Relaxed structures: In0.75Al0.25Sb/InP0.0625Sb0.9375 on In0.875Al0.125Sb(001)

Each layer is strained to the substrate's lattice, and an alloy is one quasirandom cell.

Bulk In0.75Al0.25Sb, strained in its (001) plane (4 Al, 12 In and 16 Sb atoms), relaxed in r2SCAN+rVV10:
32
Lattice="9.1669 0 0 0 9.1669 0 0 0 12.7538" pbc="T T T"
In 4.597 0.018 0.768
In 9.153 0.023 0.767
Al 4.6 4.566 0.778
In 9.156 4.565 0.778
Sb 2.392 4.572 2.314
Sb 6.779 4.582 2.337
Sb 2.302 0.008 2.389
Sb 6.866 0 2.412
In 2.345 2.309 4.004
In 6.824 2.31 4.009
In 2.345 6.855 4.008
In 6.825 6.856 4.012
Sb 0.001 2.299 5.557
Sb 9.16 6.866 5.579
Sb 4.584 2.291 5.734
Sb 4.596 6.874 5.756
Al 4.599 0.013 7.204
In 9.148 0.012 7.202
Al 4.6 4.569 7.199
In 9.149 4.57 7.197
Sb 2.386 0.001 8.717
Sb 2.378 4.582 8.692
Sb 6.777 0.087 8.791
Sb 6.787 4.499 8.767
In 2.33 2.304 10.347
Al 6.827 2.309 10.338
In 2.337 6.861 10.341
In 6.832 6.864 10.335
Sb 9.076 2.296 11.834
Sb 0.001 6.875 11.912
Sb 4.669 2.38 11.954
Sb 4.586 6.787 12.032

Bulk InP0.0625Sb0.9375, strained in its (001) plane (InP0.0625Sb0.9375), relaxed in r2SCAN+rVV10:
{"group": "P-4m2", "cell": {"a": 9.167, "c": 12.976}, "sites": [["In", "4j", 0, 0.234, 0.1155], ["In", "4j", 0, 0.2501, 0.6253], ["In", "4k", 0.2479, 0.5, 0.3719], ["In", "4k", 0.249, 0.5, 0.8751], ["P", "1a", 0, 0, 0], ["Sb", "1b", 0.5, 0.5, 0], ["Sb", "1c", 0.5, 0.5, 0.5], ["Sb", "1d", 0, 0, 0.5], ["Sb", "2g", 0, 0.5, 0.0011], ["Sb", "2g", 0, 0.5, 0.4998], ["Sb", "8l", 0.2467, 0.2474, 0.2467]]}

A superlattice of the two layers (5 Al, 43 In, 2 P and 46 Sb atoms), relaxed in r2SCAN:
96
Lattice="9.1669 0 0 0 9.1669 0 0 0 38.5995" pbc="T T T"
Al 4.546 4.587 0.725
In 0.038 4.587 0.768
In 0.004 9.165 0.821
In 4.579 9.164 0.773
Sb 2.402 4.594 2.345
Sb 6.768 4.587 2.262
Sb 2.315 9.155 2.432
Sb 6.852 9.163 2.411
In 2.353 2.311 4.008
In 6.815 2.326 3.981
In 6.816 6.84 3.993
In 2.354 6.854 4.05
Sb 9.16 2.307 5.539
Sb 9.146 6.861 5.578
Sb 4.592 2.297 5.732
Sb 4.612 6.87 5.77
Al 4.605 0.017 7.203
In 9.141 0.017 7.19
Al 4.604 4.567 7.203
In 9.143 4.567 7.196
Sb 2.385 0.001 8.711
Sb 2.377 4.582 8.687
Sb 6.777 0.088 8.791
Sb 6.786 4.497 8.769
In 2.337 2.308 10.344
Al 6.824 2.308 10.333
In 2.344 6.858 10.34
In 6.827 6.862 10.331
Sb 9.073 2.3 11.814
Sb 9.163 6.87 11.896
Sb 4.677 2.382 11.96
Sb 4.593 6.784 12.044
In 4.6 0.021 13.531
In 9.149 0.025 13.488
In 9.139 4.562 13.516
Al 4.615 4.562 13.553
Sb 2.371 4.561 15.036
Sb 2.279 0.018 15.111
Sb 6.797 4.578 15.145
Sb 6.886 0.002 15.158
In 2.304 2.311 16.736
In 2.305 6.852 16.699
In 6.865 2.276 16.805
In 6.865 6.887 16.797
Sb 0.033 2.274 18.396
Sb 4.551 2.259 18.422
Sb 0.041 6.891 18.379
Sb 4.543 6.906 18.405
In 0.016 4.587 19.982
In 4.567 4.586 19.995
In 0.156 9.163 20.077
In 4.43 9.163 20.115
Sb 2.287 4.585 21.629
Sb 6.879 4.586 21.598
P 2.283 9.165 21.605
Sb 6.885 9.163 21.573
In 2.288 2.144 23.106
In 2.288 7.022 23.108
In 6.879 2.28 23.213
In 6.879 6.886 23.218
Sb 0.026 2.268 24.806
Sb 4.558 2.267 24.797
Sb 0.027 6.898 24.808
Sb 4.557 6.899 24.8
In 0.019 4.583 26.43
In 4.566 4.583 26.425
In 4.586 0 26.459
In 9.166 0 26.464
Sb 2.293 0 28.086
Sb 6.874 0 28.09
Sb 2.293 4.583 28.086
Sb 6.875 4.583 28.091
In 2.292 2.29 29.715
In 6.877 2.27 29.749
In 2.292 6.877 29.715
In 6.877 6.897 29.75
Sb 0.023 2.255 31.377
Sb 4.562 2.261 31.371
Sb 0.023 6.912 31.378
Sb 4.562 6.906 31.372
In 0.008 4.583 32.945
In 4.576 4.583 32.947
In 0.145 0.001 33.096
In 4.441 0 33.075
P 2.305 0.001 34.585
Sb 6.863 0.001 34.583
Sb 2.29 4.584 34.573
Sb 6.877 4.584 34.564
In 2.308 2.158 36.071
In 2.307 7.011 36.072
In 6.859 2.297 36.204
In 6.859 6.871 36.203
Sb 0.037 2.265 37.756
Sb 4.544 2.356 37.809
Sb 4.545 6.811 37.805
Sb 0.035 6.903 37.752
